Relaxed structures from a DFT study of the reaction OH* → H* + O* on Ru(0001) precovered with 11.8 O per nm²

They can include metastable forms and reference structures, such as a clean host or a free molecule. Learned potentials proposed many of the starting structures, and made any amorphous part.

A slab (O12Ru64), relaxed in rev-vdW-DF2 with the first 32 atoms held:
76
Lattice="10.8425 0 0 -5.4212 9.3898 0 0 0 22.5" pbc="T T F"
Ru 0 1.565 6
Ru 2.711 1.565 6
Ru 5.421 1.565 6
Ru 8.132 1.565 6
Ru -1.355 3.912 6
Ru 1.355 3.912 6
Ru 4.066 3.912 6
Ru 6.777 3.912 6
Ru -2.711 6.26 6
Ru 0 6.26 6
Ru 2.711 6.26 6
Ru 5.421 6.26 6
Ru -4.066 8.607 6
Ru -1.355 8.607 6
Ru 1.355 8.607 6
Ru 4.066 8.607 6
Ru 1.355 0.783 8.138
Ru 4.066 0.783 8.138
Ru 6.777 0.783 8.138
Ru 9.487 0.783 8.138
Ru 0 3.13 8.138
Ru 2.711 3.13 8.138
Ru 5.421 3.13 8.138
Ru 8.132 3.13 8.138
Ru -1.355 5.477 8.138
Ru 1.355 5.477 8.138
Ru 4.066 5.477 8.138
Ru 6.777 5.477 8.138
Ru -2.711 7.825 8.138
Ru 0 7.825 8.138
Ru 2.711 7.825 8.138
Ru 5.421 7.825 8.138
Ru 5.439 1.556 10.249
Ru -0.01 1.538 10.266
Ru 8.135 1.541 10.266
Ru 2.691 1.562 10.251
Ru -1.358 3.925 10.269
Ru 1.349 3.92 10.275
Ru 4.061 3.946 10.256
Ru 6.777 3.921 10.276
Ru -2.705 6.261 10.252
Ru -0.009 6.266 10.251
Ru 2.732 6.268 10.262
Ru 5.399 6.27 10.261
Ru -4.076 8.613 10.279
Ru -1.36 8.596 10.273
Ru 1.358 8.617 10.277
Ru 4.064 8.616 10.293
Ru 4.066 0.762 12.405
Ru 2.71 3.134 12.409
Ru 5.421 3.132 12.409
Ru 0.03 3.209 12.432
Ru 8.101 3.207 12.433
Ru 1.254 5.427 12.398
Ru 6.873 5.429 12.405
Ru -2.615 7.805 12.382
Ru -0.094 7.813 12.376
Ru 1.367 0.803 12.465
Ru 6.762 0.799 12.465
Ru 9.487 0.812 12.506
Ru -1.361 5.433 12.536
Ru 4.064 5.448 12.469
Ru 2.688 7.805 12.485
Ru 5.439 7.806 12.487
O 2.731 1.572 13.647
O 2.613 6.189 13.636
O 5.515 6.191 13.64
O -3.918 8.538 13.633
O 1.209 8.534 13.64
O 5.402 1.569 13.651
O 0.017 1.667 13.67
O 8.116 1.665 13.671
O 4.066 3.885 13.657
O 4.065 8.606 13.706
O 0.026 4.704 13.808
O 8.101 4.702 13.811
